Relaxed crystal structures

Sc2Rh5P2 (P4/mmm), relaxed in r2SCAN+rVV10:
{"group": "P4/mmm", "cell": {"a": 3.982, "c": 8.369}, "sites": [["Sc", "1a", 0, 0, 0], ["Sc", "1b", 0, 0, 0.5], ["Rh", "1c", 0.5, 0.5, 0], ["Rh", "4i", 0, 0.5, 0.2391], ["P", "2h", 0.5, 0.5, 0.3657]]}

Sc5P3 (P63/mcm), relaxed in r2SCAN+rVV10:
{"group": "P6_3/mcm", "cell": {"a": 7.703, "c": 5.552}, "sites": [["Sc", "4d", "1/3", "2/3", 0], ["Sc", "6g", 0.2514, 0, 0.25], ["P", "6g", 0.6157, 0, 0.25]]}

Sc3P2 (Pnma), relaxed in r2SCAN+rVV10:
{"group": "Pnma", "cell": {"a": 6.925, "b": 3.765, "c": 14.388}, "sites": [["Sc", "4c", 0.008, 0.25, 0.1035], ["Sc", "4c", 0.1625, 0.25, 0.7229], ["Sc", "4c", 0.3647, 0.25, 0.9317], ["P", "4c", 0.1274, 0.25, 0.2943], ["P", "4c", 0.2561, 0.25, 0.5421]]}

Rh3P2 (P-4m2), relaxed in r2SCAN+rVV10:
{"group": "P-4m2", "cell": {"a": 3.331, "c": 6.203}, "sites": [["Rh", "1a", 0, 0, 0], ["Rh", "2g", 0, 0.5, 0.3682], ["P", "2g", 0, 0.5, 0.7444]]}

Rh3P2 (P-4m2), relaxed in LDA:
{"group": "P-4m2", "cell": {"a": 3.298, "c": 6.161}, "sites": [["Rh", "1a", 0, 0, 0], ["Rh", "2g", 0, 0.5, 0.3684], ["P", "2g", 0, 0.5, 0.7443]]}

Sc4Rh (I4/m), relaxed in r2SCAN+rVV10:
{"group": "I4/m", "cell": {"a": 8.029, "c": 3.314}, "sites": [["Sc", "8h", 0.2355, 0.4217, 0], ["Rh", "2a", 0, 0, 0]]}

ScRhP (Pnma), relaxed in r2SCAN+rVV10:
{"group": "Pnma", "cell": {"a": 6.404, "b": 3.846, "c": 7.293}, "sites": [["Sc", "4c", 0.0271, 0.25, 0.1808], ["Rh", "4c", 0.1525, 0.25, 0.5609], ["P", "4c", 0.2688, 0.25, 0.8784]]}

Sc3Rh4 (R-3), relaxed in r2SCAN+rVV10:
{"group": "R-3", "cell": {"a": 11.825, "c": 5.499}, "sites": [["Sc", "18f", 0.0434, 0.2257, 0.1923], ["Rh", "3a", 0, 0, 0], ["Rh", "3b", 0, 0, 0.5], ["Rh", "18f", 0.0483, 0.245, 0.6757]]}

ScRh6P4 (P-6), relaxed in r2SCAN+rVV10:
{"group": "P-6", "cell": {"a": 6.933, "c": 3.662}, "sites": [["Sc", "1a", 0, 0, 0], ["Rh", "3j", 0.4981, 0.066, 0], ["Rh", "3k", 0.1754, 0.7861, 0.5], ["P", "1c", "1/3", "2/3", 0], ["P", "3k", 0.3667, 0.1727, 0.5]]}

Sc3Rh7P4 (C2/m), relaxed in r2SCAN+rVV10:
{"group": "C2/m", "cell": {"a": 14.451, "b": 3.831, "c": 8.826, "beta": 123.73}, "sites": [["Sc", "2a", 0, 0, 0], ["Sc", "4i", 0.3315, 0, 0.3354], ["Rh", "2c", 0, 0, 0.5], ["Rh", "4i", 0.1682, 0, 0.4219], ["Rh", "4i", 0.3007, 0, 0.9521], ["Rh", "4i", 0.4929, 0, 0.728], ["P", "4i", 0.1093, 0, 0.8284], ["P", "4i", 0.3314, 0, 0.7276]]}

Sc3P (Pnma), relaxed in r2SCAN+rVV10:
{"group": "Pnma", "cell": {"a": 6.777, "b": 8.412, "c": 5.742}, "sites": [["Sc", "4c", 0.0264, 0.25, 0.1402], ["Sc", "8d", 0.1752, 0.0501, 0.6502], ["P", "4c", 0.3737, 0.25, 0.9272]]}

ScRh5 (Cmmm), relaxed in r2SCAN+rVV10:
{"group": "Cmmm", "cell": {"a": 3.832, "b": 11.754, "c": 3.818}, "sites": [["Sc", "2a", 0, 0, 0], ["Rh", "2c", 0.5, 0, 0.5], ["Rh", "4i", 0, 0.3293, 0], ["Rh", "4j", 0, 0.1715, 0.5]]}
